Relaxed structures from a DFT study of these cases:
- an O vacancy with added N near the interface of orthorhombic Hf0.5Zr0.5O2(100) on amorphous SiO2
- an O vacancy near the interface of orthorhombic Hf0.5Zr0.5O2(100) on amorphous SiO2

They can include metastable forms and reference structures, such as a clean host or a free molecule. Learned potentials proposed many of the starting structures, and made any amorphous part.

A periodic cell (Hf25NO173Si37Zr25, charge +3, net moment 2 μB), relaxed in HSE06:
261
Lattice="11.3069 0 0 0.0483 11.343 0 0 0 25.8547" pbc="T T T"
O 9.672 7.95 0.005
O 11.199 10.236 0.052
O 6.743 1.024 0.178
O 2.852 5.981 0.151
O 4.94 7.637 0.221
O 9.306 1.833 0.272
O 0.316 6.734 0.318
O 7.254 8.814 0.257
O 4.886 4.083 0.425
O 2.447 10.9 0.377
Zr 2.43 1.797 0.921
Zr 9.115 4.07 0.92
Hf 1.077 4.922 0.903
Hf 3.545 9.258 1.025
Zr 4.638 5.82 1.243
Zr 11.286 8.557 1.17
Zr 6.833 10.654 1.271
Hf 10.466 0.563 1.425
Hf 5.925 2.733 1.355
Hf 8.221 7.358 1.381
O 4.25 1.566 1.795
O 10.908 3.668 1.842
O 8.794 10.703 1.766
O 6.576 6.165 1.871
O 1.844 8.429 1.895
O 7.702 3.285 2.431
O 2.029 3.371 2.436
O 5.33 10.069 2.425
O 0.93 1.054 2.476
O 9.907 7.889 2.545
O 8.887 5.569 2.578
O 4.155 7.9 2.646
O 3.252 5.558 2.655
O 11.031 10.19 2.704
O 6.498 0.983 2.757
O 0.722 6.105 2.941
O 5.316 3.96 3.033
O 7.493 8.649 2.967
O 9.803 1.585 3.119
O 3.014 10.711 3.065
Zr 4.598 0.473 3.594
Zr 0.271 2.802 3.586
Zr 7.058 5.067 3.612
Zr 2.419 7.291 3.572
Zr 9.264 9.651 3.694
Hf 5.644 8.562 3.934
Hf 7.969 1.766 4.007
Hf 3.439 4.032 3.978
Hf 10.308 6.258 3.976
Hf 1.253 10.845 3.981
O 3.512 1.943 4.492
O 10.353 4.199 4.53
O 5.845 6.501 4.476
O 1.264 8.756 4.518
O 8.136 11.064 4.568
O 9.592 8.05 5.036
O 5.079 10.311 5.043
O 0.52 1.246 5.072
O 7.328 3.512 5.067
O 2.772 5.775 5.103
O 1.684 3.515 5.211
O 8.474 5.784 5.199
O 6.214 1.247 5.348
O 3.96 8.047 5.255
O 10.722 10.335 5.321
O 4.706 4.217 5.712
O 0.182 6.489 5.72
O 6.985 8.796 5.664
O 2.469 11.052 5.749
O 9.189 1.972 5.799
Zr 2.317 1.764 6.249
Zr 9.128 4.041 6.242
Zr 4.603 6.299 6.215
Zr 0.091 8.578 6.243
Zr 6.879 10.84 6.261
Hf 8.141 7.39 6.53
Hf 10.377 0.573 6.635
Hf 5.891 2.838 6.618
Hf 1.391 5.099 6.597
Hf 3.662 9.642 6.576
O 6.438 6.217 7.117
O 1.937 8.516 7.13
O 4.159 1.714 7.197
O 10.952 3.958 7.192
O 8.674 10.809 7.268
O 9.893 7.941 7.622
O 0.839 1.099 7.678
O 7.656 3.404 7.738
O 3.172 5.624 7.662
O 5.416 10.198 7.669
O 8.796 5.65 7.807
O 2.01 3.363 7.873
O 4.298 7.948 7.85
O 11.04 10.194 7.928
O 6.547 1.119 7.999
O 0.79 6.248 8.342
O 7.537 8.518 8.3
O 5.306 3.938 8.398
O 3.078 10.762 8.401
O 9.78 1.72 8.517
Zr 2.527 7.424 8.814
Zr 4.738 0.598 8.904
Zr 0.191 2.859 8.883
Zr 6.964 5.205 8.864
Zr 9.22 9.67 8.902
Hf 10.223 6.35 9.096
Hf 3.488 4.017 9.204
Hf 5.721 8.649 9.226
Hf 1.242 10.829 9.204
Hf 7.897 1.965 9.337
O 5.707 6.576 9.702
O 1.308 8.783 9.686
O 3.554 1.952 9.89
O 10.391 4.335 9.861
O 2.763 5.785 10.186
O 9.661 8.065 10.161
O 8.432 11.325 10.204
O 0.567 1.225 10.272
O 5.237 10.418 10.291
O 7.267 3.709 10.436
O 8.432 5.94 10.372
O 1.687 3.467 10.501
O 10.809 10.302 10.523
O 6.181 1.401 10.597
O 3.928 8.152 10.558
O 7.197 9.049 10.796
O 4.6 4.271 11.044
O 0.046 6.507 11.022
O 9.092 2.272 11.194
O 2.502 10.999 11.158
Zr 4.463 6.359 11.445
Zr 0.158 8.52 11.401
Hf 10.123 0.619 11.465
Zr 2.374 1.634 11.515
Zr 9.035 4.317 11.523
Hf 1.309 5.122 11.549
Zr 6.733 10.96 11.55
Hf 8.242 7.575 11.739
Hf 5.893 3.052 12.135
O 6.396 6.462 12.129
O 1.809 8.412 12.312
Hf 3.456 9.495 12.286
O 10.962 3.978 12.432
O 4.054 1.567 12.717
O 9.808 8.483 12.741
O 2.675 6.038 12.751
N 0.402 1.003 12.885
O 8.858 5.915 12.982
O 5.168 10.567 13.023
O 9.322 10.964 12.97
O 6.492 1.248 13.139
O 7.49 3.945 13.193
O 4.594 7.746 13.195
O 1.992 3.543 13.282
O 7.233 8.479 13.34
O 1.42 0.889 13.529
Si 6.134 7.351 13.531
O 4.742 3.846 13.631
Si 5.056 0.704 13.729
Si 0.421 3.899 13.852
Si 9.839 9.693 13.868
Si 7.87 5.266 14.149
O 2.786 9.983 14.102
O 0.627 5.485 14.165
O 0.136 9.651 14.172
Si 2.099 6.241 14.31
Si 3.343 3.802 14.383
O 6.604 6.214 14.603
O 11.113 2.846 14.813
O 1.861 7.66 14.93
Si 1.585 9.272 14.891
O 3.031 5.217 15.128
O 8.938 9.565 15.171
O 4.847 0.899 15.318
O 2.986 2.61 15.405
O 8.749 5.069 15.479
O 0.176 0.46 15.972
Si 10.999 1.965 16.175
Si 4.169 2.013 16.344
O 9.432 1.9 16.502
O 9.564 7.417 16.456
O 1.466 9.66 16.455
O 5.101 3.328 16.564
Si 9.085 8.954 16.671
Si 9.396 5.844 16.781
O 10.782 5.086 17.119
Si 0.353 10.633 17.104
O 0.547 2.747 17.287
O 7.488 3.248 17.439
O 10.268 9.825 17.353
O 7.671 9.063 17.464
O 3.685 1.503 17.799
Si 6.018 3.718 17.847
Si 8.69 2.304 17.879
O 8.567 5.694 18.128
Si 11.096 3.877 18.173
O 6.044 5.281 18.274
O 0.708 0.031 18.476
O 8.155 0.98 18.602
O 9.76 3.156 18.756
Si 7.003 8.93 18.963
O 5.528 2.792 19.065
Si 7.322 5.892 19.113
O 5.386 9.014 19.186
Si 4.216 1.891 19.318
O 0.731 4.334 19.356
O 7.333 7.446 19.484
O 1.273 6.9 19.689
Si 8.417 0.127 19.949
O 7.673 10.075 19.873
O 0.517 9.362 19.982
Si 0.261 10.936 19.963
O 4.633 0.549 20.081
O 10.017 11.205 20.135
O 3.264 2.703 20.361
Si 1.191 5.449 20.396
O 3.021 8.754 20.445
O 7.486 5.057 20.476
Si 1.492 8.246 20.56
Si 4.623 8.791 20.62
O 2.658 5.138 20.957
O 0.967 0.388 21.129
O 7.965 1.02 21.188
O 5.091 4.34 21.25
Si 3.568 3.914 21.431
O 5.119 7.445 21.37
Si 4.658 0.18 21.666
Si 6.586 4.625 21.747
O 0.184 5.515 21.663
O 5.038 9.956 21.667
O 0.972 7.969 22.076
O 3.245 0.438 22.35
Si 7.218 1.685 22.416
O 7.218 3.287 22.365
Si 1.67 0.619 22.546
O 5.728 1.073 22.479
Si 0.41 6.633 22.814
O 6.487 5.799 22.857
Si 5.437 7.029 22.896
O 3.338 3.641 23.018
O 1.358 2.085 23.161
O 4.081 6.668 23.684
O 10.363 6.735 23.681
O 6.142 8.239 23.738
O 1.236 10.884 23.675
O 8.052 1.339 23.773
O 1.581 6.244 23.846
Si 2.484 2.809 24.107
Si 2.802 6.928 24.657
O 3.297 1.709 24.961
O 2.64 8.451 25.184
Si 5.877 8.667 25.245
Si 7.926 1.852 25.268
Si 10.172 6.404 25.261
Si 1.142 11.068 25.254
O 1.858 3.54 25.477
O 10.669 4.752 25.516
O 7.442 3.353 25.652
O 5.208 10.084 25.663
O 0.594 1.186 25.801
O 8.635 5.855 25.829

A periodic cell (Hf25NO173Si37Zr25, charge +3, net moment 2 μB), relaxed in HSE06:
261
Lattice="11.3069 0 0 0.0483 11.343 0 0 0 25.8547" pbc="T T T"
O 9.669 7.936 0.005
O 11.198 10.225 0.049
O 2.852 5.971 0.14
O 6.744 1.006 0.18
O 4.941 7.625 0.214
O 9.303 1.818 0.27
O 0.317 6.723 0.317
O 7.253 8.802 0.253
O 4.879 4.064 0.432
O 2.444 10.889 0.375
Zr 2.427 1.782 0.922
Zr 9.117 4.054 0.92
Hf 1.078 4.913 0.911
Hf 3.541 9.246 1.024
Zr 4.634 5.809 1.236
Zr 11.282 8.545 1.168
Zr 6.832 10.637 1.276
Hf 10.463 0.548 1.427
Hf 5.923 2.715 1.358
Hf 8.217 7.34 1.375
O 4.246 1.545 1.798
O 10.91 3.649 1.846
O 8.793 10.687 1.766
O 6.574 6.141 1.866
O 1.841 8.413 1.892
O 2.028 3.347 2.442
O 7.702 3.262 2.433
O 5.324 10.051 2.428
O 0.928 1.031 2.485
O 9.903 7.868 2.54
O 3.247 5.536 2.645
O 8.888 5.546 2.571
O 4.152 7.876 2.636
O 11.026 10.172 2.706
O 6.495 0.963 2.761
O 0.721 6.083 2.935
O 5.315 3.932 3.039
O 7.487 8.635 2.956
O 9.802 1.565 3.125
O 3.007 10.689 3.073
Zr 4.592 0.452 3.594
Zr 0.271 2.775 3.592
Zr 7.058 5.04 3.607
Zr 2.416 7.274 3.569
Zr 9.26 9.628 3.69
Hf 5.638 8.541 3.928
Hf 7.968 1.742 4.012
Hf 3.437 4.008 3.972
Hf 10.308 6.234 3.971
Hf 1.246 10.823 3.991
O 3.508 1.918 4.5
O 10.356 4.171 4.535
O 5.842 6.479 4.465
O 1.253 8.733 4.514
O 8.132 11.039 4.565
O 9.591 8.023 5.023
O 5.071 10.291 5.049
O 0.515 1.224 5.096
O 7.326 3.484 5.068
O 2.77 5.751 5.092
O 1.684 3.489 5.211
O 8.473 5.75 5.181
O 3.952 8.027 5.244
O 10.714 10.312 5.332
O 6.217 1.22 5.354
O 6.983 8.774 5.643
O 4.697 4.187 5.712
O 0.179 6.463 5.716
O 9.185 1.937 5.816
O 2.458 11.028 5.76
Zr 9.126 4.008 6.239
Zr 4.601 6.275 6.202
Zr 0.083 8.555 6.25
Zr 2.322 1.74 6.26
Zr 6.875 10.81 6.252
Hf 8.139 7.355 6.502
Hf 5.879 2.806 6.622
Hf 1.392 5.073 6.588
Hf 3.658 9.623 6.576
Hf 10.374 0.537 6.663
O 6.437 6.176 7.091
O 1.936 8.494 7.118
O 4.162 1.664 7.199
O 10.95 3.934 7.207
O 8.656 10.777 7.272
O 3.173 5.604 7.649
O 9.881 7.907 7.6
O 0.841 1.073 7.724
O 7.652 3.375 7.739
O 5.423 10.169 7.684
O 8.798 5.616 7.784
O 4.304 7.924 7.831
O 2.012 3.341 7.868
O 6.526 1.101 8.027
O 11.017 10.172 7.953
O 7.519 8.448 8.248
O 0.801 6.227 8.329
O 5.31 3.926 8.389
O 3.077 10.72 8.411
O 9.778 1.701 8.555
Zr 6.965 5.186 8.841
Zr 2.531 7.413 8.802
Zr 4.743 0.544 8.94
Zr 0.19 2.834 8.896
Zr 9.144 9.617 8.911
Hf 10.239 6.307 9.063
Hf 3.495 4.011 9.187
Hf 5.715 8.628 9.21
Hf 1.23 10.812 9.226
Hf 7.865 1.959 9.353
O 5.715 6.562 9.686
O 1.314 8.766 9.677
O 3.592 1.959 9.844
O 10.385 4.306 9.862
O 9.701 8.015 10.121
O 2.775 5.776 10.171
O 8.428 11.34 10.159
O 8.435 5.916 10.341
O 0.535 1.217 10.385
O 7.245 3.711 10.444
O 5.271 10.357 10.355
O 1.705 3.457 10.488
O 3.927 8.138 10.525
O 10.812 10.263 10.543
O 7.353 9.091 10.642
O 6.207 1.354 10.665
O 0.065 6.476 11.007
O 4.593 4.267 11.051
O 2.549 11.016 11.098
O 9.052 2.277 11.217
Hf 10.029 0.583 11.395
Zr 4.462 6.358 11.432
Zr 0.164 8.488 11.393
Zr 2.426 1.654 11.492
Zr 9.044 4.313 11.521
Hf 1.339 5.112 11.548
Hf 8.256 7.566 11.649
Zr 6.797 10.894 11.641
O 6.403 6.529 12.097
Hf 5.909 3.061 12.155
O 1.826 8.443 12.285
Hf 3.464 9.537 12.25
O 10.977 3.981 12.435
O 2.695 6.086 12.724
O 9.79 8.424 12.708
O 4.02 1.589 12.756
O 9.062 10.847 12.816
O 8.872 5.942 12.944
O 5.156 10.603 13.053
O 11.154 0.88 13.162
N 1.046 1.127 13.152
O 6.471 1.294 13.206
O 7.475 4.008 13.201
O 4.59 7.807 13.169
O 7.176 8.644 13.16
O 2.012 3.639 13.293
Si 6.144 7.466 13.465
O 4.751 3.893 13.639
Si 5.034 0.736 13.763
Si 9.728 9.672 13.785
Si 0.437 3.967 13.858
O 2.684 10.117 14.009
Si 7.881 5.343 14.127
O 0.63 5.566 14.121
O 11.346 9.688 14.086
Si 2.105 6.316 14.274
Si 3.352 3.879 14.394
O 6.672 6.38 14.562
Si 1.513 9.351 14.799
O 11.135 2.967 14.87
O 1.857 7.75 14.854
O 3.037 5.308 15.117
O 8.869 9.549 15.119
O 4.797 0.925 15.347
O 2.97 2.687 15.411
O 8.744 5.135 15.465
O 0.216 0.538 15.951
Si 11.015 2.03 16.187
Si 4.136 2.062 16.354
O 1.403 9.694 16.375
O 9.447 1.938 16.51
O 9.578 7.465 16.466
O 5.088 3.364 16.568
Si 9.06 8.995 16.641
Si 9.395 5.89 16.778
O 10.775 5.123 17.123
Si 0.333 10.686 17.061
O 0.549 2.781 17.328
O 10.221 9.919 17.286
O 7.481 3.28 17.428
O 7.649 9.088 17.443
O 3.65 1.556 17.808
Si 6.011 3.745 17.848
Si 8.688 2.345 17.878
O 8.553 5.733 18.114
Si 11.088 3.92 18.188
O 6.034 5.308 18.273
O 0.709 0.033 18.453
O 8.147 1.023 18.599
O 9.744 3.206 18.763
Si 6.992 8.958 18.949
O 5.522 2.816 19.064
Si 7.313 5.923 19.107
O 5.376 9.041 19.18
Si 4.203 1.923 19.322
O 0.73 4.374 19.365
O 7.324 7.477 19.477
O 1.3 6.927 19.698
O 7.674 10.103 19.849
Si 8.417 0.155 19.935
Si 0.261 10.951 19.944
O 0.504 9.374 19.975
O 4.618 0.571 20.071
O 10.018 11.237 20.108
O 3.259 2.726 20.376
Si 1.201 5.479 20.406
O 7.482 5.083 20.466
O 3.016 8.803 20.463
Si 1.491 8.277 20.569
Si 4.621 8.821 20.62
O 2.659 5.159 20.981
O 0.97 0.394 21.116
O 7.966 1.029 21.188
O 5.093 4.351 21.262
Si 3.569 3.932 21.449
O 5.109 7.468 21.364
Si 4.657 0.204 21.657
Si 6.593 4.643 21.743
O 0.177 5.545 21.658
O 5.06 9.985 21.658
O 0.962 7.997 22.082
O 3.243 0.437 22.349
Si 7.218 1.706 22.409
O 7.237 3.308 22.355
Si 1.668 0.622 22.539
O 5.719 1.115 22.462
O 6.494 5.823 22.847
Si 0.405 6.654 22.814
Si 5.434 7.043 22.887
O 3.339 3.648 23.034
O 1.359 2.088 23.158
O 4.082 6.668 23.676
O 10.359 6.736 23.685
O 6.133 8.255 23.73
O 1.23 10.888 23.669
O 8.04 1.345 23.768
O 1.58 6.254 23.836
Si 2.483 2.805 24.112
Si 2.804 6.925 24.651
O 3.293 1.7 24.961
O 2.642 8.446 25.182
Si 5.874 8.662 25.243
Si 7.922 1.84 25.27
Si 10.172 6.392 25.262
Si 1.139 11.059 25.251
O 1.856 3.529 25.485
O 10.672 4.741 25.52
O 7.437 3.339 25.659
O 5.206 10.076 25.671
O 0.591 1.175 25.805
O 8.635 5.838 25.824

A periodic cell (Hf25NO173Si37Zr25, charge +2, net moment 1 μB), relaxed in HSE06:
261
Lattice="11.3069 0 0 0.0483 11.343 0 0 0 25.8547" pbc="T T T"
O 9.678 7.979 0.024
O 11.206 10.252 0.055
O 6.75 1.044 0.176
O 2.865 5.996 0.178
O 4.952 7.643 0.232
O 9.313 1.861 0.281
O 0.32 6.76 0.338
O 7.261 8.833 0.256
O 4.898 4.107 0.418
O 2.452 10.916 0.381
Zr 2.427 1.817 0.932
Zr 9.116 4.099 0.929
Hf 1.082 4.943 0.912
Hf 3.556 9.281 1.041
Zr 11.29 8.583 1.192
Zr 4.65 5.83 1.271
Zr 6.837 10.672 1.274
Hf 10.469 0.585 1.43
Hf 5.927 2.756 1.357
Hf 8.225 7.385 1.395
O 4.251 1.591 1.792
O 10.91 3.69 1.84
O 8.796 10.727 1.764
O 6.586 6.189 1.876
O 1.852 8.452 1.896
O 7.701 3.308 2.43
O 2.028 3.396 2.431
O 5.326 10.088 2.416
O 0.934 1.076 2.474
O 8.892 5.592 2.578
O 9.908 7.914 2.56
O 3.248 5.58 2.668
O 4.156 7.919 2.651
O 11.03 10.216 2.708
O 6.496 1.004 2.755
O 0.723 6.128 2.943
O 5.312 3.999 3.018
O 7.491 8.683 2.964
O 9.804 1.608 3.117
O 3.015 10.734 3.059
Zr 4.599 0.496 3.602
Zr 0.269 2.827 3.594
Zr 7.063 5.093 3.624
Zr 2.421 7.313 3.586
Zr 9.266 9.678 3.71
Hf 5.646 8.584 3.942
Hf 7.968 1.789 4.012
Hf 3.439 4.055 3.99
Hf 10.311 6.283 3.987
Hf 1.256 10.867 3.987
O 3.512 1.967 4.484
O 10.35 4.221 4.521
O 5.845 6.525 4.472
O 1.26 8.78 4.513
O 8.132 11.088 4.566
O 9.588 8.077 5.042
O 5.075 10.333 5.038
O 0.518 1.271 5.066
O 7.323 3.535 5.061
O 2.767 5.797 5.108
O 1.686 3.536 5.209
O 8.476 5.81 5.196
O 6.211 1.27 5.346
O 3.957 8.067 5.252
O 10.724 10.359 5.323
O 4.708 4.243 5.703
O 0.183 6.514 5.715
O 6.983 8.821 5.663
O 2.47 11.077 5.74
O 9.187 1.996 5.788
Zr 4.594 6.324 6.229
Zr 2.306 1.787 6.26
Zr 9.127 4.063 6.251
Zr 0.091 8.603 6.256
Zr 6.874 10.866 6.276
Hf 8.14 7.419 6.541
Hf 10.375 0.603 6.645
Hf 5.883 2.86 6.626
Hf 1.386 5.12 6.609
Hf 3.655 9.664 6.582
O 6.435 6.246 7.105
O 1.936 8.534 7.12
O 4.149 1.735 7.185
O 10.957 3.967 7.168
O 8.673 10.838 7.262
O 9.896 7.962 7.619
O 0.84 1.124 7.672
O 7.648 3.42 7.723
O 3.167 5.644 7.662
O 5.408 10.217 7.659
O 8.787 5.676 7.79
O 4.291 7.966 7.844
O 2.007 3.387 7.884
O 11.036 10.222 7.931
O 6.531 1.135 7.992
O 0.783 6.265 8.327
O 7.541 8.558 8.306
O 5.284 3.959 8.393
O 3.072 10.788 8.38
O 9.777 1.733 8.492
Zr 2.525 7.431 8.824
Zr 4.715 0.631 8.903
Zr 0.193 2.883 8.901
Zr 6.956 5.222 8.858
Zr 9.236 9.718 8.921
Hf 10.216 6.38 9.09
Hf 3.469 4.032 9.249
Hf 5.719 8.67 9.223
Hf 1.245 10.848 9.227
Hf 7.908 1.966 9.332
O 5.713 6.598 9.683
O 1.29 8.788 9.663
O 10.327 4.344 9.788
O 3.528 1.966 9.904
O 2.766 5.81 10.195
O 9.647 8.101 10.158
O 8.4 11.31 10.196
O 0.563 1.254 10.264
O 8.422 5.966 10.349
O 5.226 10.452 10.27
O 7.258 3.731 10.402
O 1.657 3.522 10.525
O 3.935 8.179 10.54
O 10.823 10.33 10.545
O 6.166 1.434 10.59
O 7.132 9.034 10.832
O 0.041 6.532 10.978
O 4.627 4.277 11.058
O 2.478 10.949 11.104
O 9.031 2.26 11.164
Zr 4.464 6.375 11.436
Zr 0.16 8.545 11.396
Zr 2.32 1.625 11.549
Zr 9.031 4.323 11.486
Zr 6.713 10.972 11.531
Hf 10.161 0.661 11.566
Hf 1.276 5.173 11.634
Hf 8.23 7.572 11.734
Hf 5.951 3.061 12.111
O 6.396 6.424 12.124
O 10.892 4.041 12.328
O 1.831 8.339 12.273
Hf 3.441 9.501 12.258
O 9.801 8.468 12.724
O 0.744 0.75 12.841
O 3.854 1.316 12.816
O 2.798 5.964 12.751
N 11.269 1.819 12.953
O 8.848 5.917 12.965
O 5.209 10.476 13.035
O 9.347 10.949 13.018
O 6.396 1.233 13.108
O 2.063 3.312 13.205
O 7.518 3.924 13.192
O 4.61 7.732 13.183
O 7.259 8.415 13.375
Si 6.136 7.31 13.53
O 4.739 3.627 13.632
Si 5.006 0.611 13.745
Si 0.406 3.491 13.653
O 0.744 5.269 13.862
Si 9.84 9.649 13.874
Si 7.893 5.257 14.141
O 2.757 9.913 14.086
O 0.133 9.554 14.18
Si 2.114 6.085 14.27
Si 3.323 3.626 14.361
O 6.59 6.157 14.598
O 1.833 7.516 14.889
Si 1.584 9.145 14.863
O 11.227 3.082 15.094
O 3.016 5.046 15.105
O 8.943 9.512 15.181
O 4.88 0.8 15.35
O 2.969 2.462 15.423
O 8.78 5.087 15.471
O 0.309 0.486 15.978
Si 11.084 1.974 16.262
Si 4.178 1.917 16.352
O 1.48 9.563 16.424
O 9.64 7.404 16.506
O 9.506 1.819 16.559
O 5.08 3.259 16.555
Si 9.135 8.939 16.685
Si 9.432 5.824 16.787
Si 0.43 10.607 17.068
O 10.791 5.045 17.182
O 10.31 9.855 17.325
O 7.488 3.2 17.363
O 0.551 2.663 17.494
O 7.725 9.045 17.492
O 3.718 1.428 17.825
Si 6.025 3.671 17.806
Si 8.681 2.27 17.873
O 8.555 5.683 18.105
O 6.046 5.235 18.238
Si 11.061 3.846 18.259
O 0.882 11.275 18.465
O 8.088 0.976 18.617
O 9.687 3.154 18.794
Si 7.041 8.915 18.982
O 5.556 2.77 19.054
Si 7.31 5.861 19.085
O 5.425 9.044 19.215
Si 4.247 1.867 19.325
O 0.655 4.331 19.461
O 7.307 7.412 19.48
O 1.278 6.901 19.728
Si 8.444 0.121 19.941
O 7.752 10.034 19.9
Si 0.302 10.929 19.941
O 10.066 11.286 20.03
O 4.68 0.544 20.115
O 0.479 9.346 20.053
O 3.283 2.687 20.352
Si 1.181 5.456 20.445
O 3.03 8.777 20.424
O 7.482 5.032 20.451
Si 1.507 8.254 20.587
Si 4.633 8.802 20.631
O 2.657 5.122 20.965
O 0.993 0.382 21.121
O 8.009 0.97 21.22
O 5.094 4.328 21.242
Si 3.573 3.898 21.427
O 5.108 7.446 21.379
Si 4.679 0.178 21.698
Si 6.591 4.61 21.73
O 0.192 5.543 21.722
O 5.036 9.95 21.701
O 1.042 7.979 22.12
O 7.231 3.271 22.338
O 3.261 0.455 22.364
Si 7.25 1.669 22.424
Si 1.681 0.626 22.546
O 5.762 1.054 22.51
O 6.496 5.79 22.836
Si 0.439 6.662 22.86
Si 5.445 7.019 22.901
O 3.349 3.63 23.015
O 1.361 2.094 23.154
O 4.096 6.653 23.699
O 10.384 6.793 23.707
O 6.153 8.226 23.746
O 1.244 10.897 23.677
O 8.084 1.357 23.785
O 1.598 6.245 23.889
Si 2.482 2.817 24.111
Si 2.828 6.937 24.683
O 3.292 1.718 24.965
O 2.667 8.464 25.186
Si 5.882 8.671 25.25
Si 7.937 1.875 25.278
Si 10.179 6.436 25.281
Si 1.148 11.084 25.259
O 1.859 3.558 25.474
O 10.672 4.783 25.519
O 7.449 3.376 25.649
O 5.214 10.092 25.655
O 0.596 1.202 25.798
O 8.639 5.885 25.833
